Relaxed structures: amorphous Ge16S44Se29Te11

A learned potential made each cell by melting and quenching, and DFT then relaxed it at 0 K.

A cell of the glass, with its volume free (Ge16S44Se29Te11), relaxed in r2SCAN+rVV10:
100
Lattice="14.4528 0 0 0 14.4528 0 0 0 14.4528" pbc="T T T"
S 3.491 9.453 0
S 0.39 0.729 0.157
S 0.789 6.002 0.435
Te 3.773 4.212 0.488
Te 12.839 6.472 0.546
Se 9.741 7.265 0.482
Se 11.075 14.059 0.806
Se 8.273 5.501 0.933
Se 12.986 8.964 1.045
Ge 5.508 9.406 0.997
S 12.257 3.126 1.147
Ge 12.937 1.006 1.306
Se 6.034 11.596 1.699
Te 9.128 9.288 1.962
Se 5.415 0.913 2.128
S 11.72 12.393 2.128
S 5.385 7.839 2.561
Se 2.929 11.796 2.82
Se 0.607 11.817 2.933
Ge 12.939 3.813 3.193
Se 12.355 9.333 3.289
Se 0.835 4.096 3.366
Se 13.782 0.726 3.531
S 3.661 0.789 3.458
Se 11.437 5.635 3.567
Te 0.935 6.653 3.759
S 8.838 8.086 4.021
S 11.224 13.062 4
Ge 6.668 8.538 4.246
S 4.668 4.28 4.395
Te 0.086 9.813 4.536
Se 3.666 13.31 4.495
S 12.415 2.133 4.586
Se 7.693 1.861 4.676
Se 9.426 11.962 4.66
Te 7.12 4.354 4.816
S 6.355 10.69 4.785
Te 10.269 4.559 5.621
Se 13.991 6.76 5.848
S 5.764 7.641 6.088
Se 10.784 10.6 6.111
S 0.084 12.972 6.388
Ge 4.068 3.708 6.452
Ge 5.204 9.781 6.472
S 3.052 10.376 6.47
S 1.86 3.621 6.624
S 10.036 6.691 6.829
Ge 6.86 1.464 6.854
S 4.651 1.612 6.992
S 0.627 0.388 7.135
S 1.039 6.974 7.542
Se 9.291 9.656 7.622
S 7.291 13.875 7.718
S 4.733 5.198 8.025
S 13.485 12.202 7.952
S 8.697 5.809 8.202
S 7.945 2.651 8.424
S 5.756 10.492 8.49
Ge 3.594 11.105 8.544
S 3.768 13.314 8.704
Ge 1.658 13.996 8.942
Se 14.091 7.769 8.999
Te 1.529 3.691 9.094
S 11.904 5.067 9.203
Se 9.093 11.181 9.441
S 0.532 12.057 9.372
Ge 7.803 0.686 9.487
Te 7.799 7.466 9.62
Se 4.033 4.061 9.749
Te 12.367 2.802 9.834
Se 2.422 9.889 10.227
S 13.301 6.144 10.28
S 12.602 10.201 10.57
S 9.571 0.018 10.665
S 1.699 0.903 10.732
Se 4.067 8.322 10.864
Ge 10.398 9.96 10.987
S 6.345 0.825 11.202
Se 9.679 7.724 11.328
S 12.779 13.841 11.716
S 2.079 13.689 12.011
S 5.122 11.761 12.061
S 11.906 3.196 12.181
Se 1.02 4.007 12.151
Ge 12.493 11.669 12.255
Ge 8.183 0.384 12.398
S 9.891 3.549 12.38
Ge 4.839 9.635 12.664
Se 1.415 6.21 12.786
S 10.45 11.097 12.939
Se 3.052 2.868 12.968
Ge 0.096 13.625 13.06
S 7.112 5.194 13.549
S 6.749 8.935 13.624
Se 9.108 2.056 13.806
Se 5.081 6.037 13.776
S 14.133 11.534 13.763
S 7.994 13.207 13.9
Ge 5.822 12.677 14.004
Te 4.275 0.243 14.374

A cell of the glass, with its volume free (Ge16S44Se29Te11), relaxed in r2SCAN+rVV10:
100
Lattice="14.3571 0 0 0 14.3571 0 0 0 14.3571" pbc="T T T"
Ge 0.687 2.127 0.041
S 2.083 6.746 0.085
S 2.236 13.44 0.101
S 7.687 11.557 0.735
Se 10.453 13.927 0.705
Ge 13.373 5.182 0.844
Se 10.859 9.275 1.045
S 0.864 3.988 1.247
S 6.139 10.266 1.259
Se 6.275 3.948 1.366
S 11.5 4.02 1.401
Se 2.552 11.802 1.488
Se 1.532 0.593 1.61
S 5.964 0.264 1.776
S 7.904 7.009 1.757
Te 0.266 10.687 1.91
Ge 9.439 10.927 2.037
S 12.208 2.245 2.111
S 13.616 7.073 2.071
S 10.74 12.669 2.526
Ge 5.388 2.215 2.713
Ge 7.018 8.824 2.741
S 5.783 13.352 3.387
Se 3.229 2.551 3.638
Se 13.872 12.118 3.873
Ge 12.799 6.423 4.036
S 10.576 6.53 4.044
Se 5.362 7.742 4.009
Se 8.599 10.008 4.042
Ge 12.378 2.746 4.311
Se 2.422 9.684 4.262
S 6.827 2.323 4.458
S 13.751 4.478 4.556
S 10.232 2.999 4.927
Ge 6.726 0.177 5.07
Te 4.351 4.432 5.063
Se 2.48 6.13 5.239
S 13.312 1.019 5.291
Ge 1.295 11.51 5.322
S 2.651 13.294 5.283
S 13.534 7.962 5.484
Ge 4.445 9.4 5.459
Ge 10.161 5.085 5.696
S 5.775 11.192 5.704
S 8.824 13.985 5.728
Se 7.889 5.747 5.993
Ge 4.294 12.617 6.604
S 12.657 11.359 6.946
S 5.548 0.063 7.006
S 8.808 1.079 7.21
Ge 12.144 7.55 7.21
Te 2.825 1.968 7.382
Se 10.091 8.734 7.373
Te 11.909 1.075 7.505
Se 0.826 3.507 7.536
S 7.148 4.283 7.549
Se 11.725 5.207 7.479
S 4.393 8.372 7.452
Se 0.483 11.014 7.489
Te 1.865 5.806 7.704
S 14.13 0.391 8.383
S 3.454 11.779 8.475
S 11.869 11.703 8.778
Ge 4.88 10.055 8.86
Se 7.135 10.833 8.982
S 8.645 0.197 9.061
Te 5.794 5.365 9.117
S 13.095 8.229 9.103
Ge 11.271 9.57 9.284
Se 9.402 6.013 9.604
S 3.19 2.49 9.749
Se 9.764 3.539 9.9
Se 10.612 0.628 9.998
S 5.061 1.896 10.213
S 13.988 14.291 10.349
S 13.542 3.711 10.424
S 7.555 6.45 10.593
S 4.204 9.266 10.831
S 4.894 14.225 10.795
Se 10.25 9.594 11.353
Ge 14.243 1.868 11.538
Te 7.379 10.651 11.545
Te 7.933 3.371 11.738
Se 12.003 4.577 11.739
Se 4.838 11.078 11.946
S 1.313 9.416 12.291
Se 7.882 14.023 12.358
S 1.908 2.069 12.526
Te 13.274 9.564 12.498
Se 4.814 5.529 12.746
S 2.628 5.82 12.729
S 5.66 14.179 12.669
Se 13.191 12.121 12.907
Se 13.219 6.151 13.039
Te 10.663 12.377 13.036
S 8.645 1.622 13.183
S 13.089 1.589 13.437
Se 5.258 3.396 13.655
Te 9.068 7.936 14.219
Se 2.4 8.94 14.163

A cell of the glass, with its volume free (Ge16S44Se29Te11), relaxed in r2SCAN+rVV10:
100
Lattice="14.2332 0 0 0 14.2332 0 0 0 14.2332" pbc="T T T"
Ge 11.772 10.032 0.205
Se 4.409 3.776 0.271
S 7.564 1.675 0.802
Te 2.254 4.825 1.165
S 11.059 11.886 1.233
S 10.147 4.125 1.337
Se 8.99 11.11 1.476
Se 6.405 9.178 1.587
Ge 4.95 11.064 1.585
Se 11.736 8.123 1.667
S 6.115 12.966 1.659
Te 4.16 0.167 1.857
Ge 1.966 10.917 1.931
Te 1.024 2.498 2.098
S 0.541 12.615 2.139
S 1.043 8.852 2.189
S 6.815 5.085 2.518
S 8.119 1.63 2.784
Ge 8.595 3.819 2.943
Se 11.853 1.595 3.027
S 3.663 10.995 3.437
Se 8.963 7.674 3.574
Ge 9.166 10.063 3.627
Se 3.937 7.998 3.789
S 1.746 8.316 4.02
S 0.6 3.777 4.3
Se 11.434 5.277 4.288
S 12.291 14.048 4.264
Se 11.355 10.627 4.404
Ge 12.7 3.27 4.529
S 3.626 2.432 4.568
Ge 6.187 5.603 4.604
S 3.964 5.856 4.575
Te 3.647 14.221 4.567
Se 7.556 12.884 4.738
S 7.354 10.714 4.821
S 9.534 4.327 4.914
Se 7.431 7.488 5.388
Se 11.629 8.755 5.804
Se 0.733 11.226 5.885
S 6.56 3.869 5.998
Ge 11.507 0.512 6.23
Se 4.422 3.301 6.369
S 9.287 0.812 6.575
S 12.16 2.622 6.597
Se 1.078 0.837 6.767
S 8.457 13.218 6.805
S 1.193 7.491 7.005
Se 4.016 9.422 7.34
S 4.979 11.375 7.287
Ge 0.16 12.976 7.402
Ge 1.646 9.7 7.489
S 12.175 13.228 7.725
Se 11.928 9.457 7.991
Te 10.848 5.843 8.163
S 2.153 6.571 8.577
Se 5.689 1.645 8.724
S 5.97 6.58 8.672
S 9.239 4.155 8.819
S 3.999 0.115 8.909
Se 0.261 1.693 8.927
S 9.941 9.141 8.996
S 6.871 8.243 9.403
S 0.759 10.214 9.493
Te 5.023 12.289 9.549
Se 1.127 12.392 9.522
S 1.596 3.241 9.603
Se 0.592 5.318 9.552
S 9.181 10.927 9.647
S 6.228 4.96 9.909
S 10.606 1.191 10.134
Se 7.103 0.88 10.375
S 5.402 9.28 10.492
Ge 10.16 3.301 10.675
Te 11.205 6.708 10.749
S 4.48 4.716 10.943
Se 12.173 4.366 11.321
Se 12.121 12.563 11.45
Ge 10.104 11.305 11.675
Te 2.568 0.796 11.801
Ge 10.625 0.067 12.049
S 6.311 9.933 12.203
S 6.176 1.478 12.289
S 8.613 3.624 12.275
Se 8.687 13.001 12.56
Te 1.293 4.989 12.717
S 10.318 9.411 12.781
Se 4.734 14.088 12.795
Ge 4.894 5.591 12.984
Se 0.18 7.187 13.148
S 6.96 6.443 13.212
S 3.76 7.472 13.474
Se 0.971 1.291 13.74
Ge 5.826 8.31 13.695
S 13.825 10.304 13.733
S 11.238 1.348 13.773
Te 14.221 12.838 14.021
Ge 9.404 2.606 14.093
Te 12.092 6.404 14.052
Se 3.253 11.026 14.149

A cell of the glass, with its volume free (Ge16S44Se29Te11), relaxed in r2SCAN+rVV10:
100
Lattice="14.5533 0 0 0 14.5533 0 0 0 14.5533" pbc="T T T"
Te 6.175 6.368 0.036
Se 11.983 12.796 0
Ge 8.858 11.021 0.377
S 3.282 9.372 0.824
Se 11.698 1.699 0.88
Ge 4.764 3.07 0.895
S 2.645 3.835 0.89
Se 0.668 13.449 0.93
Ge 1.327 8.305 0.967
S 7.95 1.161 1.089
S 10.851 6.096 1.118
S 12.675 7.036 1.145
Se 10.171 12.694 1.534
S 6.195 4.569 1.73
S 2.63 12.957 1.739
Te 6.456 8.491 1.756
Se 0.011 10.12 1.824
Se 8.913 9.159 1.908
Ge 2.241 10.781 2.276
S 4.841 1.479 2.527
Se 1.503 6.709 2.739
Se 8.259 2.561 2.771
S 2.371 3.632 2.921
Ge 13.785 6.089 2.892
Se 2.686 1.463 3.094
S 13.658 3.864 3.142
S 11.641 3.706 3.576
Se 8.239 12.309 4.001
S 9.344 1.365 4.287
S 9.383 6.434 4.252
S 2.794 10.171 4.343
Te 5.009 11.196 4.545
Te 5.296 6.148 4.801
S 12.957 6.866 4.821
Se 11.157 10.017 4.781
Ge 11.259 5.415 4.976
Se 10.335 12.144 5.191
S 6.636 4.201 5.344
Te 7.712 14.437 5.272
Se 5.223 2.64 5.98
Se 8.697 7.084 6.267
S 11.854 1.396 6.539
Se 2.232 5.609 6.613
Ge 10.022 9.079 6.66
Se 12.816 3.311 7.041
S 4.327 6.321 6.969
Ge 4.218 11.882 6.959
S 2.226 12.949 6.98
S 14.197 10.357 7.146
Se 10.956 4.739 7.217
S 1.095 7.364 7.239
Se 8.487 10.714 7.46
Se 3.463 9.836 7.948
Te 6.737 8.904 8.032
S 11.523 8.161 8.067
Ge 1.511 11.145 8.098
S 5.7 13.068 8.102
S 5.373 2.647 8.184
Se 13.882 13.888 8.406
Te 7.401 1.316 8.487
Ge 11.908 0.568 8.621
Ge 13.022 9.58 8.876
Te 1.803 3.398 9.011
S 9.977 14.132 9.244
S 14.384 4.792 9.356
Ge 0.811 6.789 9.414
Se 9.343 6.705 9.923
S 8.518 2.87 10.022
Te 4.377 13.868 10.126
S 6.067 9.876 10.17
S 12.088 11.144 10.179
S 12.068 2.013 10.329
S 1.244 11.443 10.303
Ge 13.861 12.518 10.327
S 14.048 8.301 10.397
S 1.088 1.667 10.52
S 10.907 5.288 10.545
Ge 9.981 1.327 10.699
Se 2.753 6.506 10.836
S 7.521 6.371 11.115
S 7.762 9.842 11.249
Te 6.82 13.979 11.402
Se 12.063 6.158 12.214
Se 2.448 8.327 12.245
S 14.002 13.821 12.178
S 9.721 0.236 12.616
Se 1.542 2.204 12.617
Se 7.68 8.02 12.591
S 10.049 10.568 13.056
Te 3.535 0.72 13.171
Se 1.182 12.849 13.183
S 5.258 2.481 13.359
S 9.223 3.811 13.486
S 0.703 7.636 13.487
S 6.45 13.507 13.765
Ge 11.211 4.738 13.913
S 12.715 3.083 14.041
Se 12.035 10.519 14.027
Ge 9.614 1.752 14.273
Se 6.508 11.408 14.506

A cell of the glass, with its volume free (Ge16S44Se29Te11), relaxed in r2SCAN+rVV10:
100
Lattice="14.253 0 0 0 14.253 0 0 0 14.253" pbc="T T T"
S 11.994 6.405 0.096
Se 2.293 5.459 0.248
Se 8.401 7.469 0.388
S 12.659 9.945 0.427
S 2.868 10.553 0.388
Se 6.183 2.343 0.906
S 6.227 4.562 0.921
Se 11.088 11.34 1.035
Se 7.414 13.419 1.007
S 2.85 1.789 1.123
Te 6.461 11.01 1.209
Se 4.854 7.641 1.402
Se 1.604 11.943 1.543
Ge 1.739 3.669 1.663
Te 8.467 5.197 1.722
S 13.869 2.989 1.798
Ge 14.198 10.289 2.043
Se 0.912 8.136 2.121
Ge 3.095 9.098 2.054
S 4.529 1.865 2.283
Te 10.442 0.794 3.087
S 7.472 9.976 3.189
S 11.021 8.368 3.392
Se 12.967 14.034 3.433
Se 11.151 6.173 3.494
Se 2.275 4.948 3.578
Se 5.409 6.881 3.555
Ge 14.098 1.806 3.705
S 8.056 1.765 3.804
S 3.715 10.134 3.96
S 13.383 10.929 4.039
S 9.795 12.874 4.031
Ge 5.679 9.114 4.262
S 1.9 1.225 4.443
Se 10.927 2.882 4.57
S 6.079 12.58 4.601
Ge 12.632 9.001 4.866
Ge 2.587 3.242 5.142
Se 14.14 7.199 5.306
S 4.856 14.068 5.292
Ge 8.076 13.284 5.419
Se 13.032 2.829 5.58
S 10.613 5.865 5.642
S 4.756 3.351 5.716
Te 8.234 5.952 5.927
Se 8.094 1.321 5.96
Te 8.44 8.733 6.438
S 6.029 9.06 6.509
S 11.71 9.569 6.856
S 1.411 3.745 7.011
Te 12.064 12.004 6.963
S 8.272 11.859 7.16
Se 5.26 0.026 7.436
S 0.257 7.549 7.441
S 2.921 10.033 7.564
Se 1.589 13.034 7.575
Ge 4.414 3.681 7.907
S 1.102 10.872 7.916
Se 4.187 6.044 8.114
S 2.49 2.542 8.274
Se 10.041 12.433 8.387
Se 12.892 0.983 8.674
Ge 3.704 12.96 8.678
Te 11.489 3.084 8.842
Te 12.603 6.961 8.782
S 9.006 8.704 8.753
S 6.259 2.904 9.014
S 4.04 10.774 9.128
Se 13.41 4.681 9.478
S 7.221 4.514 9.645
Te 7.044 7.939 10.147
Ge 3.358 6.295 10.324
S 1.83 7.943 10.267
S 4.352 14.052 10.518
Se 12.229 14.006 10.605
S 2.233 4.468 10.874
Se 8.78 1.451 11.203
S 6.895 10.019 11.287
Se 10.195 5.378 11.544
S 8.763 13.539 11.603
S 1.279 12.149 11.696
S 5.081 3.048 11.948
S 4.918 6.789 11.859
Se 6.261 4.688 11.997
S 10.536 9.054 11.973
S 1.422 1.222 12.056
Ge 14.129 13.876 12.051
Se 0.879 7.69 12.239
Ge 2.833 13.715 12.153
Ge 1.014 5.303 12.542
S 13.718 3.682 12.704
Te 6.516 13.409 12.871
Ge 10.235 7.168 13.123
Te 8.612 10.145 13.088
S 8.82 2.414 13.173
Ge 11.719 4.534 13.156
Se 11.246 13.153 13.752
Se 10.876 2.462 14.005
S 3.981 13.559 13.966
S 13.26 13.991 14.129

A cell of the glass, with its volume free (Ge16S44Se29Te11), relaxed in r2SCAN+rVV10:
100
Lattice="14.2878 0 0 0 14.2878 0 0 0 14.2878" pbc="T T T"
S 0.28 6.479 0.054
S 2.355 8.75 0.07
S 5.025 5.947 0.169
S 13.01 3.156 0.439
Se 4.169 9.995 0.356
Ge 3.927 2.648 0.647
S 11.054 6.205 0.583
S 12.7 9.826 0.909
S 2.251 3.981 1.215
Te 6.996 6.876 1.2
Se 8.81 0.779 1.737
Se 0.798 0.663 1.754
S 12.074 13.228 1.951
Ge 13.991 6.568 2.217
S 4.485 1.253 2.314
S 11.793 7.073 2.299
S 7.326 11.144 2.27
S 9.397 11.114 2.451
S 1.019 11.571 2.647
Ge 9.972 13.244 2.723
Ge 13.874 9.893 2.814
Ge 13.197 0.424 3.191
S 0.938 8.148 3.186
Ge 2.522 0.9 3.358
Ge 2.251 4.264 3.429
S 6.534 12.537 3.499
Se 12.068 2.489 3.553
S 0.091 4.858 3.57
Ge 9.823 1.734 3.703
Se 6.64 2.983 3.695
Se 4.035 5.652 4.261
Se 8.832 3.737 4.371
Se 4.855 9.154 4.368
S 12.395 10.011 4.501
S 8.091 6.851 4.609
Ge 1.083 12.338 4.727
S 2.054 2.522 4.796
Se 3.193 13.403 4.756
Se 9.762 13.985 4.983
Se 5.266 3.943 5.303
Se 13.708 13.884 5.348
Ge 6.765 8.39 5.552
Ge 6.522 11.7 5.617
S 8.099 10.155 5.914
S 4.553 10.662 6.031
Se 9.536 6.86 6.288
Ge 13.639 9.554 6.324
S 1.269 10.773 6.312
Se 0.378 7.411 6.552
Se 12.627 5.024 6.753
S 6.813 13.403 7.014
S 11.997 1.786 7.194
Te 11.073 11.75 7.191
S 11.145 3.61 7.557
Se 5.944 7.375 7.56
S 2.586 4.971 7.934
S 12.216 9.811 8.038
Ge 8.042 6.473 8.15
Se 13.526 6.582 8.401
Te 4.829 12.851 8.402
Te 1.334 2.946 8.455
S 5.849 3.93 8.763
S 7.845 4.311 8.823
Se 12.933 0.982 9.022
Se 5.527 10.503 9.101
Te 1.52 12.019 9.178
S 1.471 9.653 9.37
Te 11.031 13.452 9.434
S 2.418 6.236 9.517
Se 3.02 1.52 9.706
S 9.337 7.521 9.704
S 4.352 6.373 10.345
Se 8.13 1.019 10.547
S 5.037 4.485 10.592
Te 8.757 10.796 10.957
S 9.862 2.35 11.141
S 6.37 10.397 11.126
Se 11.978 12.185 11.313
S 12.66 4.973 11.63
S 1.605 12.593 11.572
Te 0.082 10.04 11.729
Se 6.304 1.147 11.891
Ge 2.143 2.02 11.856
Te 9.072 6.505 11.873
Se 12.237 8.444 11.869
S 14.286 1.382 11.973
S 3.622 12.325 12.056
S 2.119 8.699 12.339
S 1.806 4.166 12.367
S 10.858 1.497 12.704
Ge 13.961 3.487 12.689
Te 9.003 12.814 12.956
Ge 12.625 6.57 13.236
S 3.37 1.041 13.461
Te 7.992 8.524 13.527
Se 6.699 13.44 13.456
Se 5.671 3.894 13.907
Se 13.916 11.283 14.067
Se 10.898 3.235 14.178
Se 3.465 12.185 14.265
